Relaxed surfaces of Ga3Li3K4Tl2F18 (P-3m1)

Miller indices refer to the conventional cell with roughly a = 5.7 Å, c = 14.0 Å. A slab's termination, or an adsorbate's site, needn't be the most stable one. Unless it was free, the lattice is the bulk crystal's, which may come from another functional.

A (10-11) slab (54 F, 9 Ga, 12 K, 9 Li and 6 Tl atoms), relaxed in r2SCAN with the first 32 atoms held:
90
Lattice="5.723 0 0 2.8615 14.806 0 0 0 29.2828" pbc="T T F"
Tl 2.861 13.974 12.162
Li 2.861 4.914 12.45
Tl 5.723 10.661 12.738
F 2.861 10.957 12.956
K 5.723 3.194 13.592
K 2.861 8.157 13.602
F 1.565 0.878 13.729
F 4.158 0.878 13.729
F 2.861 3.246 13.693
F 1.363 5.714 13.653
F 4.36 5.714 13.653
F 5.723 8.043 13.727
Li 5.723 13.941 13.904
F 4.201 12.795 14.429
F 7.245 12.795 14.429
Ga 5.723 6.438 14.745
Ga 2.861 1.732 14.826
Ga 2.861 11.488 14.785
F 4.201 10.181 15.142
F 7.245 10.181 15.142
Li 5.723 9.034 15.667
F 2.861 0.127 15.844
F 4.427 7.292 15.842
F 7.019 7.292 15.842
F 1.498 2.455 15.918
F 4.225 2.455 15.918
F 5.723 4.924 15.877
K 5.723 0.013 15.969
K 2.861 4.976 15.979
F 2.861 12.018 16.615
Tl 5.723 12.315 16.832
Li 5.723 3.255 17.121
Tl 2.861 12.486 8.154
F 5.723 12.458 8.239
Li 5.723 6.563 8.402
F 1.503 7.405 8.783
F 4.22 7.405 8.783
F 2.861 9.756 8.894
K 2.861 4.657 9.024
F 5.723 4.915 8.998
K 5.723 9.901 9.034
F 1.297 2.513 9.111
F 4.426 2.513 9.111
Li 5.723 0.888 9.409
F 4.325 14.395 9.552
F 7.121 14.395 9.552
Ga 2.861 8.149 9.9
Ga 5.723 13.174 9.975
Ga 5.723 3.374 10.151
F 4.342 11.858 10.37
F 7.104 11.858 10.37
F 2.861 6.604 10.981
F 4.164 8.953 11.011
F 7.282 8.953 11.011
Li 2.861 10.733 11.043
F 5.723 1.778 11.202
F 1.353 4.161 11.213
F 4.37 4.161 11.213
K 2.861 1.649 11.317
K 5.723 6.638 11.481
F 5.723 13.723 11.777
Tl 2.861 8.998 17.53
F 5.723 9.245 17.686
F 1.496 4.108 18.23
F 4.227 4.108 18.23
F 5.723 1.532 18.251
F 2.861 6.442 18.318
F 4.147 13.954 18.315
F 7.299 13.954 18.315
K 2.861 1.575 18.395
K 5.723 6.497 18.421
Li 2.861 12.312 18.561
F 4.353 11.119 19.041
F 7.093 11.119 19.041
Ga 2.861 4.798 19.393
Ga 5.723 0.03 19.459
Ga 5.723 9.85 19.516
F 4.328 8.624 19.929
F 7.118 8.624 19.929
Li 2.861 7.236 20.211
F 2.861 3.287 20.414
F 1.567 5.715 20.406
F 4.156 5.715 20.406
F 2.861 13.133 20.417
F 1.353 0.734 20.468
F 4.37 0.734 20.468
K 5.723 3.273 20.622
K 5.723 13.349 20.557
F 5.723 10.618 21.219
Tl 2.861 10.621 21.371

A (0001) slab (36 F, 6 Ga, 8 K, 6 Li and 4 Tl atoms), relaxed in r2SCAN:
60
Lattice="5.723 0 0 0 9.9125 0 0 0 29.5118" pbc="T T F"
Li 0 -0.001 8.358
F 1.492 9.1 8.835
F 4.231 9.1 8.835
F 2.861 6.759 8.935
F 0 1.657 8.96
F 1.354 4.03 8.998
F 4.369 4.03 8.998
K 0 6.439 9.047
K 2.861 1.833 9.114
Ga 2.861 8.303 9.911
Ga 0 3.286 9.995
F 2.861 9.83 11.03
K 2.861 4.992 11.078
F 1.554 7.603 11.123
F 4.169 7.603 11.123
F 1.278 2.514 11.19
F 4.445 2.514 11.19
F 0 4.786 11.203
K 0 0.006 11.372
Li 0 3.309 12.727
Li 2.861 8.241 12.716
Tl 2.861 1.669 13.307
Tl 0 6.596 13.277
F 1.521 4.184 13.627
F 4.202 4.184 13.627
F 2.861 6.504 13.608
F 0 1.544 13.676
F 1.34 9.136 13.663
F 4.383 9.136 13.663
Ga 2.861 4.963 14.723
Ga 0 9.906 14.789
F 2.861 3.412 15.836
F 1.521 5.732 15.848
F 4.202 5.732 15.848
F 1.341 0.772 15.885
F 4.382 0.772 15.885
F 0 8.364 15.904
Tl 0 3.287 16.205
Tl 2.861 8.273 16.235
Li 2.861 1.647 16.785
Li 0 6.627 16.796
K 2.861 4.95 18.14
F 2.861 0.17 18.309
F 1.583 2.442 18.322
F 4.14 2.442 18.322
F 1.307 7.265 18.389
F 4.416 7.265 18.389
K 0 9.877 18.434
F 0 5.039 18.482
Ga 2.861 1.67 19.517
Ga 0 6.566 19.601
K 0 3.124 20.398
F 1.507 0.926 20.514
F 4.216 0.926 20.514
K 2.861 8.43 20.465
F 2.861 3.299 20.552
F 0 8.11 20.577
F 1.369 5.769 20.677
F 4.354 5.769 20.677
Li 2.861 4.957 21.154

A (10-11) slab (54 F, 9 Ga, 12 K, 9 Li and 6 Tl atoms), relaxed in r2SCAN with the first 30 atoms held:
90
Lattice="5.723 0 0 2.8615 14.806 0 0 0 28.9345" pbc="T T F"
F 5.723 13.677 12.45
Tl 2.861 13.974 12.668
Li 2.861 4.914 12.956
Tl 5.723 10.661 13.244
F 2.861 10.957 13.462
K 5.723 3.194 14.098
K 2.861 8.157 14.108
F 1.565 0.878 14.235
F 4.158 0.878 14.235
F 2.861 3.246 14.199
F 1.363 5.714 14.158
F 4.36 5.714 14.158
F 5.723 8.043 14.232
Li 5.723 13.941 14.409
F 4.201 12.795 14.935
F 7.245 12.795 14.935
Ga 2.861 1.732 15.332
Ga 5.723 6.438 15.251
Ga 2.861 11.488 15.291
F 4.201 10.181 15.647
F 7.245 10.181 15.647
Li 5.723 9.034 16.173
F 2.861 0.127 16.35
F 4.427 7.292 16.348
F 7.019 7.292 16.348
F 1.498 2.455 16.424
F 4.225 2.455 16.424
F 5.723 4.924 16.383
K 5.723 0.013 16.474
K 2.861 4.976 16.484
F 5.723 0.239 7.945
Tl 2.861 0.755 8.03
Tl 2.861 12.683 8.431
F 5.723 12.683 8.781
Li 5.723 6.551 8.911
F 1.508 7.35 9.327
F 4.215 7.35 9.327
F 2.861 9.707 9.395
F 1.333 2.536 9.547
F 4.39 2.536 9.547
F 5.723 4.888 9.471
K 5.723 9.966 9.534
K 2.861 4.764 9.568
Li 5.723 0.838 9.678
F 4.41 14.495 10.221
F 7.036 14.495 10.221
Ga 2.861 8.146 10.425
Ga 5.723 3.356 10.62
Ga 5.723 13.172 10.625
F 4.356 11.877 10.902
F 7.09 11.877 10.902
F 2.861 6.613 11.541
F 4.173 8.954 11.519
F 7.273 8.954 11.519
Li 2.861 10.76 11.522
F 5.723 1.789 11.648
F 1.354 4.148 11.685
F 4.369 4.148 11.685
K 2.861 1.653 11.913
K 5.723 6.652 11.984
F 2.861 11.992 17.093
Tl 5.723 12.423 17.521
Li 5.723 3.255 17.757
Tl 2.861 8.978 17.999
F 5.723 9.291 18.079
F 5.723 1.563 18.762
F 1.496 4.139 18.769
F 4.227 4.139 18.769
F 2.861 6.471 18.822
K 2.861 1.623 18.913
K 5.723 6.451 18.925
F 4.167 13.998 18.907
F 7.279 13.998 18.907
Li 2.861 12.171 19.541
Ga 2.861 4.847 19.929
Ga 5.723 9.758 19.877
F 4.456 11.116 19.861
F 6.99 11.116 19.861
Ga 5.723 0.089 20.012
F 4.405 8.586 20.409
F 7.041 8.586 20.409
Li 2.861 7.307 20.786
F 1.569 5.772 20.932
F 4.154 5.772 20.932
F 1.347 0.861 20.996
F 4.376 0.861 20.996
F 2.861 3.347 20.96
F 2.861 13.284 21.038
K 5.723 3.306 21.204
K 5.723 13.529 21.205

A (11-20) slab (72 F, 12 Ga, 16 K, 12 Li and 8 Tl atoms), relaxed in r2SCAN with the first 48 atoms held:
120
Lattice="9.9125 0 0 0 13.9518 0 0 0 26.8708" pbc="T T F"
Ga 4.956 0 12.005
F 3.41 1.112 12.005
Tl 8.26 1.465 12.005
Li 1.652 2.017 12.005
K 4.956 3.535 12.005
F 0.155 3.6 12.005
Ga 1.652 4.772 12.005
K 8.26 5.737 12.005
F 3.226 5.819 12.005
Li 4.956 6.976 12.005
F 6.686 8.132 12.005
K 1.652 8.215 12.005
Ga 8.26 9.18 12.005
K 4.956 10.417 12.005
F 9.757 10.351 12.005
Li 8.26 11.935 12.005
Tl 1.652 12.487 12.005
F 6.503 12.84 12.005
F 5.729 1.112 13.344
F 2.4 3.6 13.301
F 7.512 10.351 13.301
F 4.183 12.84 13.344
F 0.865 5.819 13.368
F 9.047 8.132 13.368
F 0.773 1.112 13.527
F 5.821 5.819 13.503
F 4.091 8.132 13.503
F 9.139 12.84 13.527
F 7.357 3.6 13.57
F 2.556 10.351 13.57
Ga 0 0 14.866
F 8.366 1.112 14.866
Tl 3.304 1.465 14.866
Li 6.608 2.017 14.866
K 0 3.535 14.866
F 5.112 3.6 14.866
Ga 6.608 4.772 14.866
K 3.304 5.737 14.866
F 8.182 5.819 14.866
Li 0 6.976 14.866
F 1.73 8.132 14.866
K 6.608 8.215 14.866
Ga 3.304 9.18 14.866
K 0 10.417 14.866
F 4.801 10.351 14.866
Li 3.304 11.935 14.866
Tl 6.608 12.487 14.866
F 1.546 12.84 14.866
F 5.92 5.904 7.931
F 3.993 8.048 7.931
F 0.778 1.219 7.99
F 7.464 3.508 8.025
F 2.448 10.444 8.025
F 9.134 12.733 7.99
Ga 0 0 9.139
Tl 3.193 1.389 9.121
Ga 6.702 4.794 9.129
K 3.535 5.781 9.127
K 6.377 8.171 9.127
Ga 3.211 9.158 9.129
Tl 6.72 12.563 9.121
F 8.289 1.032 9.246
K 9.788 3.409 9.181
F 8.336 5.842 9.225
F 1.577 8.109 9.225
K 0.124 10.543 9.181
F 1.624 12.92 9.246
Li 6.767 2.212 9.313
F 5.186 3.587 9.256
F 4.726 10.365 9.256
Li 3.145 11.74 9.313
Li 0 6.976 9.546
F 7.416 3.643 10.541
F 2.496 10.308 10.541
F 0.779 1.105 10.558
F 5.723 1.081 10.623
F 0.892 5.794 10.618
F 5.906 5.829 10.566
F 4.007 8.123 10.566
F 9.02 8.157 10.618
F 9.134 12.847 10.558
F 4.19 12.871 10.623
F 2.385 3.595 10.662
F 7.528 10.356 10.662
F 0.767 1.081 16.247
F 7.341 3.595 16.209
F 2.572 10.356 16.209
F 9.146 12.871 16.247
F 5.735 1.105 16.312
F 2.46 3.643 16.33
F 0.95 5.829 16.305
F 5.848 5.794 16.252
F 8.963 8.123 16.305
F 4.064 8.157 16.252
F 7.452 10.308 16.33
F 4.177 12.847 16.312
Li 4.956 6.976 17.325
F 3.332 1.032 17.625
Li 1.811 2.212 17.558
F 0.23 3.587 17.614
F 3.379 5.842 17.646
F 6.533 8.109 17.646
F 9.682 10.365 17.614
Li 8.102 11.74 17.558
F 6.58 12.92 17.625
Ga 4.956 0 17.731
Tl 8.149 1.389 17.75
K 4.832 3.409 17.69
Ga 1.745 4.794 17.742
K 8.492 5.781 17.744
K 1.421 8.171 17.744
Ga 8.167 9.158 17.742
K 5.081 10.543 17.69
Tl 1.763 12.563 17.75
F 2.508 3.508 18.845
F 7.404 10.444 18.845
F 5.735 1.219 18.881
F 0.964 5.904 18.94
F 8.949 8.048 18.94
F 4.178 12.733 18.881

A (01-12) slab (54 F, 9 Ga, 12 K, 9 Li and 6 Tl atoms), relaxed in r2SCAN:
90
Lattice="5.723 0 0 0 17.1146 0 0 0 27.7692" pbc="T T F"
F 0 5.881 7.921
K 0 8.616 8.049
K 0 2.946 8.071
F 0 11.476 8.069
F 1.326 0.581 8.581
F 4.397 0.581 8.581
Li 0 13.463 8.719
F 0 15.307 9.074
Tl 2.861 15.152 9.236
Ga 0 0.018 9.753
Ga 0 5.843 9.767
F 1.269 4.41 9.872
F 4.454 4.41 9.872
F 1.354 7.199 9.88
F 4.369 7.199 9.88
F 1.353 9.962 9.919
F 4.37 9.962 9.919
Ga 0 11.29 9.936
F 1.263 12.747 9.932
F 4.46 12.747 9.932
Li 2.861 8.58 10.167
Tl 2.861 2.09 10.359
F 0 1.784 10.564
F 1.353 16.58 11.008
F 4.37 16.58 11.008
Li 0 3.616 11.38
F 0 5.739 11.682
K 2.861 5.723 11.754
F 0 11.31 11.828
K 2.861 11.502 11.758
K 0 14.241 11.891
K 0 8.491 11.996
F 2.861 8.629 12.019
F 2.861 14.313 11.965
Li 2.861 16.412 12.336
F 1.526 3.369 12.629
F 4.197 3.369 12.629
F 2.861 1.089 13.177
Tl 0 0.721 13.36
F 1.498 12.88 13.838
F 4.225 12.88 13.838
F 1.571 15.577 13.819
F 4.152 15.577 13.819
Ga 2.861 2.871 13.885
Ga 2.861 8.675 13.908
F 1.498 9.976 13.931
F 4.225 9.976 13.931
Li 0 11.428 13.885
Ga 2.861 14.181 13.861
F 1.571 7.279 13.95
F 4.152 7.279 13.95
Tl 0 5.02 14.409
F 2.861 4.652 14.592
F 1.526 2.372 15.14
F 4.197 2.372 15.14
Li 2.861 6.444 15.433
F 2.861 14.226 15.75
F 2.861 8.542 15.804
K 0 14.365 15.773
K 0 8.615 15.879
F 0 11.545 15.941
K 2.861 0.018 16.015
K 2.861 11.354 16.011
F 0 0.002 16.087
Li 0 2.125 16.389
F 1.353 6.275 16.761
F 4.37 6.275 16.761
F 0 3.957 17.205
Tl 2.861 3.651 17.41
Li 2.861 14.276 17.603
F 1.263 10.109 17.837
F 4.46 10.109 17.837
Ga 0 11.565 17.833
F 1.353 12.894 17.85
F 4.37 12.894 17.85
F 1.269 1.331 17.897
F 4.454 1.331 17.897
F 1.354 15.657 17.889
F 4.369 15.657 17.889
Ga 0 5.723 18.016
Ga 0 17.012 18.002
Tl 2.861 7.704 18.533
F 0 7.549 18.696
Li 0 9.393 19.05
F 1.326 5.16 19.188
F 4.397 5.16 19.188
K 0 2.796 19.698
F 0 11.379 19.7
K 0 14.24 19.72
F 0 16.975 19.848
